Relaxed point defects in Cd2TeSe (P-4m2)

Each is one defect in a periodic cell, named by the atoms that it adds and removes. Nearby atoms may have rearranged, and its site needn't be the most stable one. Unless it was free, the lattice is the bulk crystal's, which may come from another functional.

One interstitial S atom (Cd32SSe16Te16), relaxed in r2SCAN+rVV10 with the lattice free:
65
Lattice="-8.9707 -8.9798 -0.0024 -9.0529 9.0622 0.0016 27.035 -0.1265 -12.5032" pbc="T T T"
Te 18.077 -8.997 -12.468
Te 13.492 4.404 -12.5
Cd 13.41 -6.84 -10.926
Cd 13.562 -2.369 -10.926
Cd 9.047 -2.251 -10.877
Cd 18.01 -2.288 -10.895
Cd 13.806 2.113 -10.939
Cd 18.021 2.211 -10.909
Cd 8.618 2.397 -10.924
Cd 13.55 6.716 -10.898
S 11.687 1.176 -9.913
Se 11.313 -2.573 -9.492
Se 11.256 6.875 -9.51
Se 11.242 -6.86 -9.425
Se 6.797 -2.264 -9.42
Se 15.783 -2.325 -9.422
Se 6.489 2.252 -9.361
Se 15.879 2.194 -9.341
Se 10.297 2.59 -8.87
Cd 6.808 -4.492 -7.954
Cd 6.816 -0.01 -7.962
Cd 11.295 -4.696 -7.919
Cd 11.461 -0.445 -7.94
Cd 15.826 -0.096 -7.946
Cd 2.294 0.025 -7.927
Cd 6.693 4.507 -7.934
Cd 11.24 4.85 -7.87
Te 9.129 -0.064 -6.368
Te 9.041 -4.565 -6.269
Te 4.529 -4.52 -6.303
Te 0.042 -0.01 -6.258
Te 4.554 -0.019 -6.281
Te -0.038 -4.405 -6.235
Te -4.413 -0.013 -6.221
Te 4.468 4.501 -6.227
Cd 0.079 -6.762 -4.721
Cd 0.009 6.788 -4.655
Cd 4.475 -2.267 -4.613
Cd -0.005 2.248 -4.6
Cd 4.517 2.223 -4.596
Cd -4.544 2.284 -4.616
Cd -4.471 -2.242 -4.532
Cd -0.034 -2.204 -4.508
Se -2.27 6.762 -3.262
Se -2.166 -6.761 -3.219
Se 2.256 2.232 -3.157
Se -6.782 2.292 -3.181
Se -2.27 2.253 -3.189
Se -6.75 -2.242 -3.145
Se -2.255 -2.247 -3.061
Se 2.253 -2.224 -3.128
Cd -11.185 0.017 -1.836
Cd -2.284 4.536 -1.809
Cd -2.243 -4.559 -1.704
Cd -6.723 -4.512 -1.716
Cd -6.752 0.029 -1.741
Cd -2.199 0.042 -1.675
Cd -6.793 4.553 -1.74
Cd 2.273 0.027 -1.639
Te -9.027 -4.372 -0.122
Te -13.397 -0.017 -0.134
Te -4.5 0.017 -0.076
Te -9.005 0.084 -0.075
Te -4.516 4.497 -0.109
Te -9.035 4.595 -0.054
